Relaxed structures from a DFT study of S at the coincidence interface of Rh(111) with Si-terminated 3C-SiC(111)

They can include metastable forms and reference structures, such as a clean host or a free molecule. Learned potentials proposed many of the starting structures, and made any amorphous part.

A periodic cell (C36Rh84SSi36), relaxed in r2SCAN with the first 30 atoms held:
157
Lattice="8.0618 4.6545 0 -8.0618 4.6545 0 0 0 25.4217" pbc="T T T"
Si -5.378 3.107 21.382
Si -0.003 3.106 21.382
Si 5.372 3.107 21.382
Si -2.696 4.651 21.382
Si 2.679 4.651 21.382
Si 8.053 4.651 21.382
Si -5.375 6.2 21.382
Si 0 6.201 21.382
Si 5.374 6.201 21.382
C -4.483 4.653 21.872
C 0.892 4.653 21.872
C 6.267 4.653 21.872
C 0.892 1.55 22.005
C -1.796 3.102 22.023
C 3.579 3.101 22.023
C -1.795 6.204 22.005
C 3.579 6.204 22.005
C 0.892 7.756 22.023
Rh -3.145 2.312 23.864
Rh -0.437 2.327 23.864
Rh 2.23 2.311 23.864
Rh -7.18 4.664 23.864
Rh -4.483 4.653 23.932
Rh -1.805 4.665 23.864
Rh 0.892 4.653 23.932
Rh 3.57 4.665 23.864
Rh 6.267 4.653 23.932
Rh -3.124 6.982 23.864
Rh -0.458 6.966 23.864
Rh 2.251 6.982 23.864
Rh 0.885 1.549 0.583
Rh -1.807 1.562 0.641
Rh -5.843 3.865 0.638
Rh -3.131 3.872 0.638
Rh -0.467 3.865 0.639
Rh 2.245 3.871 0.64
Rh 4.908 3.864 0.639
Rh -4.493 6.214 0.637
Rh -1.799 6.204 0.583
Rh 0.883 6.216 0.639
Rh 3.574 6.202 0.581
Rh -0.442 8.526 0.641
Rh -0.463 0.772 2.794
Rh -4.495 3.097 2.792
Rh -1.806 3.1 2.817
Rh 0.879 3.095 2.794
Rh 3.568 3.093 2.818
Rh -5.839 5.424 2.794
Rh -3.148 5.426 2.791
Rh -0.461 5.427 2.793
Rh 2.225 5.423 2.794
Rh 4.909 5.423 2.793
Rh -1.804 7.752 2.794
Rh 0.879 7.751 2.823
Rh -3.155 2.316 4.974
Rh -0.475 2.323 4.983
Rh 2.213 2.325 4.981
Rh -7.191 4.649 4.979
Rh 0.874 4.646 4.99
Rh 3.566 4.636 4.978
Rh 6.249 4.644 4.99
Rh -4.497 4.651 4.974
Rh -1.803 4.652 4.977
Rh -3.152 6.975 4.981
Rh -0.475 6.974 4.995
Rh 2.214 6.966 4.976
Rh 0.829 1.549 7.147
Rh -5.849 3.876 7.122
Rh -3.142 3.887 7.112
Rh 3.542 6.145 7.123
Rh -4.481 6.195 7.14
Rh -1.826 1.547 7.165
Rh -0.471 3.886 7.167
Rh 2.204 3.852 7.178
Rh 4.902 3.868 7.169
Rh -1.807 6.203 7.192
Rh 0.883 6.192 7.173
Rh -0.48 8.526 7.17
Rh -4.343 2.985 9.189
Rh -5.858 5.589 9.248
Rh 0.797 7.704 9.323
Rh -0.531 0.78 9.351
Rh -1.793 3.112 9.353
Rh 0.834 3.122 9.388
Rh 3.572 3.105 9.361
Rh -3.16 5.417 9.36
Rh -0.473 5.409 9.387
Rh 2.206 5.385 9.361
Rh 4.909 5.375 9.382
Rh -1.837 7.754 9.388
S -5.596 3.943 10.59
Rh -3.153 2.277 11.577
Rh -0.502 2.343 11.593
Rh 2.203 2.328 11.582
Rh -1.877 4.634 11.57
Rh 3.501 4.626 11.591
Rh 6.19 4.629 11.639
Rh -0.534 6.92 11.596
Rh -3.183 6.982 11.594
Rh 0.817 4.622 11.663
Rh -7.357 4.712 11.662
Rh 2.183 6.847 11.826
Rh -4.516 4.651 12.293
Si -2.704 1.604 13.814
Si -0.011 3.061 13.812
Si 2.749 4.67 13.832
Si -0.001 6.267 13.815
Si -2.702 7.718 13.809
Si 2.66 1.624 13.886
Si -8.011 4.667 13.886
Si -2.594 4.663 13.882
Si 2.679 7.709 13.979
C 0.907 4.662 14.38
C 6.272 4.661 14.391
C 0.9 1.568 14.549
C -1.772 3.101 14.524
C 3.598 3.121 14.528
C -4.452 4.675 14.505
C -1.769 6.223 14.524
C 3.611 6.197 14.565
C 0.894 7.769 14.566
Si 0.901 4.659 16.335
Si 6.27 4.658 16.344
Si 0.902 1.561 16.405
Si -1.783 3.104 16.391
Si 3.593 3.111 16.395
Si -4.464 4.668 16.383
Si -1.782 6.216 16.39
Si 3.598 6.204 16.417
Si 0.896 7.762 16.419
C -0.898 1.544 16.992
C -3.578 3.116 17.004
C 1.794 3.121 16.991
C -6.253 4.662 17.005
C -0.879 4.659 16.984
C 4.498 4.655 17.003
C -3.576 6.21 17.002
C 1.792 6.198 16.995
C -0.901 7.774 16.999
Si -0.899 1.545 18.877
Si -3.582 3.111 18.883
Si 1.79 3.114 18.877
Si -6.261 4.658 18.884
Si -0.885 4.657 18.872
Si 4.49 4.655 18.884
Si -3.582 6.206 18.883
Si 1.789 6.199 18.879
Si -0.901 7.767 18.881
C -2.691 1.565 19.489
C 2.683 1.568 19.487
C -0.007 3.093 19.483
C -8.047 4.656 19.488
C -2.67 4.656 19.487
C 2.703 4.655 19.488
C -0.006 6.22 19.485
C -2.693 7.748 19.493
C 2.681 7.747 19.487

A periodic cell (C36Rh84SSi36), relaxed in r2SCAN with the first 30 atoms held:
157
Lattice="8.0618 4.6545 0 -8.0618 4.6545 0 0 0 25.4217" pbc="T T T"
Si -5.378 3.107 21.382
Si -0.003 3.106 21.382
Si 5.372 3.107 21.382
Si -2.696 4.651 21.382
Si 2.679 4.651 21.382
Si 8.053 4.651 21.382
Si -5.375 6.2 21.382
Si 0 6.201 21.382
Si 5.374 6.201 21.382
C -4.483 4.653 21.872
C 0.892 4.653 21.872
C 6.267 4.653 21.872
C 0.892 1.55 22.005
C -1.796 3.102 22.023
C 3.579 3.101 22.023
C -1.795 6.204 22.005
C 3.579 6.204 22.005
C 0.892 7.756 22.023
Rh -3.145 2.312 23.864
Rh -0.437 2.327 23.864
Rh 2.23 2.311 23.864
Rh -7.18 4.664 23.864
Rh -4.483 4.653 23.932
Rh -1.805 4.665 23.864
Rh 0.892 4.653 23.932
Rh 3.57 4.665 23.864
Rh 6.267 4.653 23.932
Rh -3.124 6.982 23.864
Rh -0.458 6.966 23.864
Rh 2.251 6.982 23.864
Rh -1.799 1.564 0.639
Rh 0.892 1.55 0.582
Rh -5.836 3.868 0.64
Rh -3.124 3.877 0.639
Rh -0.462 3.869 0.639
Rh 2.249 3.875 0.639
Rh 4.912 3.869 0.639
Rh -4.488 6.219 0.639
Rh -1.797 6.207 0.583
Rh 0.888 6.219 0.639
Rh 3.58 6.208 0.583
Rh -0.438 8.529 0.639
Rh -0.451 0.776 2.795
Rh -4.481 3.103 2.793
Rh -1.792 3.106 2.817
Rh 0.892 3.104 2.793
Rh 3.576 3.105 2.817
Rh -5.828 5.43 2.793
Rh -3.138 5.433 2.793
Rh -0.452 5.431 2.794
Rh 2.236 5.431 2.794
Rh 4.923 5.432 2.795
Rh -1.796 7.758 2.794
Rh 0.892 7.753 2.818
Rh -3.123 2.34 4.97
Rh -0.45 2.322 4.979
Rh 2.232 2.324 4.98
Rh -7.168 4.638 4.971
Rh -4.482 4.656 4.991
Rh -1.798 4.663 4.98
Rh 0.892 4.656 4.986
Rh 3.585 4.661 4.979
Rh 6.266 4.656 4.997
Rh -3.156 6.992 4.971
Rh -0.458 6.987 4.98
Rh 2.242 6.983 4.981
Rh 0.895 1.506 7.123
Rh -0.454 3.89 7.144
Rh 2.229 3.877 7.143
Rh -1.839 6.232 7.124
Rh 0.9 6.208 7.143
Rh 3.621 6.237 7.124
Rh -1.775 1.556 7.177
Rh -5.827 3.873 7.174
Rh -3.131 3.887 7.174
Rh 4.912 3.899 7.178
Rh -4.49 6.215 7.173
Rh -0.461 8.52 7.178
Rh 0.88 2.879 9.28
Rh 2.439 5.536 9.279
Rh -0.643 5.557 9.28
Rh -0.474 0.727 9.391
Rh -4.456 3.15 9.378
Rh -1.807 3.097 9.359
Rh 3.593 3.1 9.359
Rh -5.801 5.388 9.379
Rh -3.191 5.434 9.378
Rh 4.979 5.44 9.39
Rh -1.829 7.805 9.39
Rh 0.89 7.776 9.358
S 0.892 4.658 10.387
Rh -3.119 2.315 11.589
Rh -0.446 2.336 11.605
Rh 2.252 2.292 11.6
Rh -7.194 4.65 11.588
Rh -4.483 4.657 11.639
Rh -1.837 4.664 11.599
Rh 3.574 4.66 11.604
Rh -3.133 7.012 11.588
Rh -0.45 6.979 11.606
Rh 2.262 7.019 11.6
Rh 6.267 4.658 11.687
Rh 0.892 4.657 12.437
Si -2.72 1.598 13.815
Si 2.657 1.598 13.818
Si -8.011 4.655 13.815
Si -2.637 4.652 13.818
Si -2.718 7.708 13.815
Si 2.654 7.71 13.819
Si -0.045 3.032 13.929
Si 2.765 4.654 13.928
Si -0.046 6.276 13.929
C -4.483 4.654 14.371
C 6.266 4.654 14.366
C 0.898 1.535 14.54
C -1.813 3.098 14.541
C 3.59 3.089 14.541
C -1.813 6.207 14.541
C 3.589 6.219 14.54
C 0.897 7.773 14.541
C 0.891 4.654 14.566
Si -4.483 4.653 16.334
Si 6.266 4.653 16.33
Si 0.897 1.546 16.402
Si -1.802 3.104 16.402
Si 3.58 3.096 16.402
Si 0.892 4.654 16.403
Si -1.802 6.202 16.402
Si 3.58 6.211 16.402
Si 0.896 7.761 16.403
C -0.906 1.539 16.986
C -3.595 3.116 16.995
C 1.786 3.104 17.012
C -6.258 4.654 16.995
C -0.898 4.653 17.012
C 4.488 4.654 16.986
C -3.595 6.191 16.996
C 1.786 6.203 17.012
C -0.907 7.767 16.986
Si -0.904 1.542 18.874
Si -3.593 3.111 18.88
Si 1.786 3.103 18.887
Si -6.263 4.654 18.88
Si -0.897 4.653 18.887
Si 4.484 4.654 18.874
Si -3.592 6.195 18.88
Si 1.787 6.203 18.887
Si -0.905 7.764 18.874
C -2.698 1.563 19.484
C 2.678 1.56 19.492
C -0.013 3.088 19.488
C -8.051 4.652 19.484
C -2.68 4.652 19.492
C 2.699 4.652 19.488
C -0.011 6.219 19.488
C -2.7 7.744 19.484
C 2.677 7.747 19.492

A periodic cell (C36Rh83SSi36), relaxed in r2SCAN with the first 30 atoms held:
156
Lattice="8.0618 4.6545 0 -8.0618 4.6545 0 0 0 25.4217" pbc="T T T"
Si -5.378 3.107 21.382
Si -0.003 3.106 21.382
Si 5.372 3.107 21.382
Si -2.696 4.651 21.382
Si 2.679 4.651 21.382
Si 8.053 4.651 21.382
Si -5.375 6.2 21.382
Si 0 6.201 21.382
Si 5.374 6.201 21.382
C -4.483 4.653 21.872
C 0.892 4.653 21.872
C 6.267 4.653 21.872
C 0.892 1.55 22.005
C -1.796 3.102 22.023
C 3.579 3.101 22.023
C -1.795 6.204 22.005
C 3.579 6.204 22.005
C 0.892 7.756 22.023
Rh -3.145 2.312 23.864
Rh -0.437 2.327 23.864
Rh 2.23 2.311 23.864
Rh -7.18 4.664 23.864
Rh -4.483 4.653 23.932
Rh -1.805 4.665 23.864
Rh 0.892 4.653 23.932
Rh 3.57 4.665 23.864
Rh 6.267 4.653 23.932
Rh -3.124 6.982 23.864
Rh -0.458 6.966 23.864
Rh 2.251 6.982 23.864
Rh 0.89 1.553 0.6
Rh -1.795 6.207 0.6
Rh 3.579 6.21 0.599
Rh -1.8 1.567 0.656
Rh -5.836 3.869 0.659
Rh -3.126 3.876 0.659
Rh -0.462 3.87 0.657
Rh 2.25 3.878 0.659
Rh 4.912 3.871 0.659
Rh -4.487 6.222 0.658
Rh 0.888 6.221 0.657
Rh -0.438 8.532 0.657
Rh -0.446 0.785 2.82
Rh -4.483 3.112 2.834
Rh 0.892 3.106 2.824
Rh -5.828 5.436 2.828
Rh -3.139 5.437 2.826
Rh -0.458 5.437 2.822
Rh 2.236 5.436 2.825
Rh 4.922 5.436 2.824
Rh -1.796 7.76 2.825
Rh -1.795 3.108 2.856
Rh 3.579 3.104 2.858
Rh 0.891 7.762 2.856
Rh -3.14 2.329 5.034
Rh -0.448 2.332 5.033
Rh 2.233 2.336 5.033
Rh -7.167 4.661 5.033
Rh -4.483 4.657 5.029
Rh -1.796 4.66 5.033
Rh 0.881 4.667 5.017
Rh 3.581 4.663 5.016
Rh 6.277 4.669 5.013
Rh -3.139 6.987 5.033
Rh -0.459 6.989 5.033
Rh 2.233 6.98 5.033
Rh -1.778 1.557 7.218
Rh -5.83 3.889 7.228
Rh -3.148 3.876 7.227
Rh -0.451 3.892 7.226
Rh 2.211 3.867 7.214
Rh 4.94 3.882 7.208
Rh -4.477 6.182 7.241
Rh 0.887 6.214 7.219
Rh 3.575 6.233 7.227
Rh -0.461 8.534 7.226
Rh 0.894 1.54 7.256
Rh -1.798 6.196 7.254
S 3.597 3.557 9.058
Rh -0.477 0.774 9.434
Rh -4.492 3.131 9.425
Rh -1.798 3.11 9.388
Rh 0.852 3.095 9.446
Rh -5.816 5.425 9.44
Rh -3.136 5.4 9.432
Rh -0.423 5.445 9.431
Rh 2.212 5.419 9.44
Rh 4.948 5.437 9.445
Rh 0.887 7.768 9.388
Rh -1.796 7.747 9.455
Rh -3.131 2.323 11.589
Rh -0.463 2.336 11.596
Rh 2.293 2.323 11.575
Rh -7.199 4.648 11.589
Rh -1.806 4.648 11.596
Rh 3.549 4.621 11.628
Rh -3.175 7.018 11.584
Rh -0.429 6.961 11.592
Rh 2.244 7.009 11.585
Rh -4.487 4.671 11.746
Rh 0.894 4.639 11.781
Rh 6.254 4.638 11.802
Si -2.721 1.596 13.805
Si 2.65 1.594 13.794
Si -0.032 3.052 13.806
Si -8.01 4.649 13.807
Si -2.638 4.648 13.804
Si 2.747 4.652 13.815
Si -0.031 6.249 13.808
Si -2.719 7.697 13.798
Si 2.656 7.704 13.805
C -4.485 4.649 14.349
C 6.265 4.648 14.347
C 0.895 4.65 14.351
C 0.892 1.548 14.497
C -1.796 3.099 14.504
C 3.579 3.092 14.506
C -1.796 6.2 14.5
C 3.58 6.203 14.506
C 0.892 7.753 14.505
Si 6.265 4.65 16.314
Si -4.483 4.651 16.314
Si 0.893 4.65 16.316
Si 0.892 1.547 16.363
Si -1.796 3.099 16.367
Si 3.58 3.096 16.367
Si -1.796 6.201 16.364
Si 3.58 6.203 16.368
Si 0.892 7.754 16.368
C -0.905 1.536 16.964
C -3.593 3.11 16.967
C 1.781 3.109 16.966
C 4.487 4.65 16.966
C -6.262 4.651 16.966
C -0.887 4.651 16.965
C -3.592 6.19 16.968
C 1.782 6.191 16.967
C -0.906 7.764 16.965
Si -0.904 1.54 18.86
Si -3.591 3.108 18.861
Si 1.783 3.107 18.86
Si -6.265 4.652 18.86
Si -0.89 4.652 18.86
Si 4.484 4.651 18.86
Si -3.591 6.194 18.861
Si 1.784 6.195 18.861
Si -0.905 7.762 18.86
C -2.697 1.561 19.474
C 2.677 1.562 19.475
C -0.012 3.088 19.474
C -8.051 4.65 19.474
C -2.676 4.65 19.476
C 2.698 4.651 19.475
C -0.01 6.216 19.474
C -2.699 7.742 19.475
C 2.675 7.743 19.475

A periodic cell (C36Rh83SSi36), relaxed in r2SCAN with the first 30 atoms held:
156
Lattice="8.0618 4.6545 0 -8.0618 4.6545 0 0 0 25.4217" pbc="T T T"
Si -5.378 3.107 21.382
Si -0.003 3.106 21.382
Si 5.372 3.107 21.382
Si -2.696 4.651 21.382
Si 2.679 4.651 21.382
Si 8.053 4.651 21.382
Si -5.375 6.2 21.382
Si 0 6.201 21.382
Si 5.374 6.201 21.382
C -4.483 4.653 21.872
C 0.892 4.653 21.872
C 6.267 4.653 21.872
C 0.892 1.55 22.005
C -1.796 3.102 22.023
C 3.579 3.101 22.023
C -1.795 6.204 22.005
C 3.579 6.204 22.005
C 0.892 7.756 22.023
Rh -3.145 2.312 23.864
Rh -0.437 2.327 23.864
Rh 2.23 2.311 23.864
Rh -7.18 4.664 23.864
Rh -4.483 4.653 23.932
Rh -1.805 4.665 23.864
Rh 0.892 4.653 23.932
Rh 3.57 4.665 23.864
Rh 6.267 4.653 23.932
Rh -3.124 6.982 23.864
Rh -0.458 6.966 23.864
Rh 2.251 6.982 23.864
Rh 0.893 1.544 0.591
Rh -1.794 6.198 0.594
Rh 3.581 6.198 0.593
Rh -1.798 1.555 0.655
Rh -5.835 3.859 0.654
Rh -3.123 3.867 0.654
Rh -0.459 3.859 0.655
Rh 2.251 3.866 0.652
Rh 4.915 3.859 0.654
Rh -4.486 6.21 0.653
Rh 0.889 6.21 0.654
Rh -0.436 8.522 0.654
Rh -0.447 0.761 2.82
Rh -4.479 3.084 2.816
Rh -1.793 3.087 2.847
Rh 0.896 3.086 2.818
Rh 3.583 3.084 2.845
Rh -5.824 5.415 2.819
Rh -3.133 5.414 2.819
Rh -0.451 5.415 2.817
Rh 2.24 5.415 2.818
Rh 4.926 5.414 2.818
Rh -1.79 7.74 2.817
Rh 0.897 7.74 2.847
Rh -3.134 2.303 5.016
Rh -0.446 2.299 5.019
Rh 2.24 2.307 5.019
Rh -7.166 4.633 5.019
Rh -4.475 4.631 5.014
Rh -1.782 4.631 5.027
Rh 0.898 4.632 5.018
Rh 3.585 4.633 5.014
Rh 6.268 4.627 5.029
Rh -3.133 6.955 5.015
Rh -0.446 6.96 5.017
Rh 2.242 6.958 5.026
Rh -1.772 1.521 7.205
Rh 0.902 1.525 7.222
Rh -3.137 3.84 7.199
Rh 2.238 3.841 7.206
Rh -5.82 3.85 7.196
Rh -0.442 3.859 7.205
Rh 4.932 3.857 7.202
Rh -4.464 6.177 7.194
Rh -1.782 6.181 7.226
Rh 0.906 6.167 7.205
Rh 3.59 6.168 7.222
Rh -0.441 8.499 7.212
Rh -0.441 0.737 9.415
Rh -4.474 3.055 9.372
Rh -1.779 3.069 9.368
Rh 0.901 3.086 9.41
Rh 3.587 3.081 9.357
Rh -5.799 5.401 9.351
Rh -3.121 5.384 9.375
Rh -0.432 5.394 9.406
Rh 2.237 5.374 9.414
Rh 4.962 5.385 9.392
Rh -1.784 7.742 9.403
Rh 0.914 7.718 9.375
Rh -3.09 2.231 11.583
Rh -0.433 2.323 11.583
Rh -4.403 4.526 11.581
Rh -7.16 4.631 11.58
Rh -1.793 4.595 11.59
Rh 3.563 4.64 11.585
Rh -3.154 6.944 11.572
Rh -0.429 6.93 11.584
Rh 2.274 6.953 11.592
Rh 0.897 4.649 11.681
Rh 6.293 4.574 11.701
S 2.489 1.832 11.813
Si 0.025 0.023 13.787
Si -2.738 1.617 13.817
Si -0.08 3.095 13.801
Si 5.322 3.081 13.782
Si -2.666 4.684 13.802
Si 2.717 4.707 13.801
Si -0.055 6.28 13.807
Si 2.633 7.742 13.805
Si 2.638 1.61 13.988
C 0.868 4.682 14.345
C -4.503 4.674 14.41
C 6.244 4.677 14.359
C 0.856 1.586 14.509
C -1.828 3.129 14.513
C 3.555 3.14 14.506
C -1.82 6.232 14.501
C 3.56 6.239 14.514
C 0.869 7.784 14.503
Si -4.494 4.662 16.347
Si 0.877 4.67 16.316
Si 6.252 4.668 16.318
Si 0.864 1.57 16.379
Si -1.815 3.12 16.375
Si 3.567 3.129 16.378
Si -1.813 6.224 16.366
Si 3.564 6.225 16.375
Si 0.875 7.776 16.368
C -0.926 1.556 16.974
C -3.605 3.124 16.987
C 1.766 3.129 16.97
C -6.282 4.671 16.977
C -0.902 4.671 16.967
C 4.474 4.673 16.973
C -3.607 6.215 16.976
C 1.766 6.211 16.968
C -0.92 7.782 16.97
Si -0.915 1.552 18.866
Si -3.599 3.117 18.872
Si 1.774 3.119 18.864
Si -6.278 4.663 18.867
Si -0.899 4.664 18.862
Si 4.476 4.664 18.866
Si -3.599 6.209 18.867
Si 1.774 6.207 18.863
Si -0.913 7.773 18.863
C 0.001 0.006 19.478
C -2.705 1.57 19.481
C 2.669 1.572 19.478
C -0.02 3.098 19.476
C 5.356 3.099 19.478
C -2.684 4.661 19.477
C 2.69 4.661 19.476
C -0.018 6.226 19.476
C 2.666 7.753 19.478

A slab (C36Rh84SSi36, net moment 0.5 μB), relaxed in r2SCAN with the first 30 atoms held:
157
Lattice="8.0618 4.6545 0 -8.0618 4.6545 0 0 0 36.14" pbc="T T F"
Si -5.377 3.107 14.035
Si -0.003 3.106 14.035
Si 5.372 3.107 14.035
Si -2.696 4.651 14.035
Si 2.679 4.651 14.035
Si 8.054 4.651 14.035
Si -5.374 6.2 14.035
Si 0 6.201 14.035
Si 5.375 6.201 14.035
C -4.483 4.653 14.525
C 0.892 4.653 14.525
C 6.267 4.653 14.525
C 0.892 1.55 14.658
C -1.795 3.102 14.677
C 3.579 3.101 14.677
C -1.795 6.204 14.658
C 3.579 6.204 14.658
C 0.892 7.756 14.677
Rh -3.145 2.312 16.517
Rh -0.436 2.327 16.517
Rh 2.23 2.311 16.517
Rh -7.179 4.664 16.517
Rh -1.804 4.665 16.517
Rh 3.57 4.665 16.517
Rh -3.123 6.982 16.517
Rh -0.457 6.966 16.517
Rh 2.251 6.982 16.517
Rh -4.483 4.653 16.585
Rh 0.892 4.653 16.585
Rh 6.267 4.653 16.585
S -3.587 6.214 4.82
Si 0.012 3.13 6.402
Si 5.337 6.206 6.402
Si 0.015 9.277 6.403
Si 2.683 4.655 6.504
Si -5.255 6.206 6.547
Si -0.001 6.205 6.504
Si -2.753 7.649 6.547
Si 2.682 7.752 6.504
Si -2.752 4.76 6.551
C 0.941 1.55 6.944
C -1.821 3.146 6.948
C 6.242 4.611 6.941
C 0.891 4.652 7.082
C 3.581 6.204 7.086
C 0.892 7.757 7.088
C 3.568 3.122 7.179
C -4.495 4.633 7.173
C -1.771 6.205 7.178
Si 0.913 1.55 8.943
Si -1.806 3.121 8.944
Si 6.257 4.635 8.939
Si 0.891 4.651 8.995
Si 3.581 6.204 8.999
Si 0.891 7.757 8.999
Si 3.573 3.112 9.06
Si -4.489 4.642 9.054
Si -1.783 6.205 9.059
C -0.9 1.549 9.499
C -3.579 3.097 9.602
C 1.776 3.098 9.602
C -0.895 4.642 9.603
C -6.282 4.658 9.602
C 4.488 4.66 9.602
C -3.588 6.202 9.633
C 1.787 6.202 9.597
C -0.9 7.77 9.603
Si -0.9 1.547 11.481
Si -3.581 3.1 11.516
Si 1.78 3.099 11.517
Si -0.897 4.645 11.517
Si -6.278 4.657 11.516
Si 4.485 4.656 11.517
Si -3.588 6.201 11.535
Si 1.787 6.202 11.511
Si -0.902 7.766 11.517
C 0.003 0.004 12.102
C -2.687 1.559 12.102
C 2.676 1.56 12.115
C -0.014 3.086 12.103
C -2.679 4.649 12.115
C 2.695 4.65 12.104
C -0.01 6.214 12.104
C -2.696 7.749 12.115
C 2.678 7.749 12.104
Rh 0.89 1.548 18.669
Rh -1.801 1.562 18.736
Rh -5.837 3.866 18.736
Rh -3.127 3.872 18.736
Rh -0.462 3.866 18.736
Rh 2.248 3.872 18.736
Rh 4.912 3.866 18.736
Rh -4.488 6.217 18.736
Rh -1.797 6.203 18.669
Rh 0.886 6.217 18.736
Rh 3.577 6.203 18.669
Rh -0.439 8.527 18.736
Rh -0.454 0.773 20.903
Rh -4.485 3.098 20.903
Rh -1.798 3.1 20.933
Rh 0.889 3.097 20.903
Rh 3.577 3.1 20.933
Rh -5.831 5.427 20.904
Rh -3.141 5.428 20.903
Rh -0.457 5.427 20.903
Rh 2.233 5.427 20.903
Rh 4.918 5.427 20.903
Rh -1.798 7.752 20.903
Rh 0.89 7.754 20.934
Rh -3.145 2.324 23.106
Rh -0.455 2.321 23.107
Rh 2.23 2.324 23.107
Rh -7.172 4.652 23.107
Rh -4.486 4.65 23.11
Rh -1.797 4.652 23.107
Rh 0.888 4.65 23.11
Rh 3.577 4.652 23.107
Rh 6.263 4.65 23.11
Rh -3.142 6.975 23.107
Rh -0.458 6.978 23.107
Rh 2.233 6.975 23.107
Rh -1.8 1.546 25.314
Rh 0.887 1.547 25.308
Rh -5.831 3.875 25.314
Rh -3.145 3.874 25.314
Rh -0.456 3.874 25.314
Rh 2.23 3.874 25.314
Rh 4.918 3.875 25.314
Rh -4.487 6.2 25.314
Rh -1.8 6.201 25.308
Rh 0.887 6.2 25.314
Rh 3.575 6.201 25.308
Rh -0.457 8.528 25.315
Rh -0.455 0.772 27.492
Rh -4.487 3.098 27.492
Rh -1.799 3.099 27.493
Rh 0.887 3.098 27.492
Rh 3.575 3.099 27.493
Rh -5.831 5.427 27.492
Rh -3.142 5.426 27.492
Rh -0.456 5.427 27.492
Rh 2.233 5.426 27.492
Rh 4.918 5.427 27.492
Rh -1.8 7.752 27.492
Rh 0.888 7.753 27.493
Rh -3.147 2.32 29.645
Rh -0.457 2.321 29.645
Rh 2.228 2.32 29.645
Rh -7.177 4.65 29.645
Rh -4.489 4.649 29.645
Rh -1.803 4.65 29.645
Rh 0.885 4.649 29.645
Rh 3.572 4.65 29.645
Rh 6.26 4.649 29.645
Rh -3.144 6.975 29.645
Rh -0.459 6.975 29.645
Rh 2.23 6.975 29.645
